Relaxed crystal structures

LaPtAl (Pnma), relaxed in PBEsol:
{"group": "Pnma", "cell": {"a": 7.219, "b": 4.498, "c": 7.81}, "sites": [["La", "4c", 0.035, 0.25, 0.1777], ["Pt", "4c", 0.2855, 0.25, 0.8851], ["Al", "4c", 0.1415, 0.25, 0.5665]]}

YPtAl (P213), relaxed in r2SCAN:
{"group": "P2_13", "cell": {"a": 6.429}, "sites": [["Y", "4a", 0.1551, 0.1551, 0.1551], ["Pt", "4a", 0.4496, 0.4496, 0.4496], ["Al", "4a", 0.8379, 0.8379, 0.8379]]}

LaPtAl (Pbcm), relaxed in r2SCAN:
{"group": "Pbcm", "cell": {"a": 6.047, "b": 7.791, "c": 5.648}, "sites": [["La", "4d", 0.6416, 0.093, 0.25], ["Pt", "4d", 0.1477, 0.9686, 0.25], ["Al", "4c", 0.092, 0.25, 0]]}
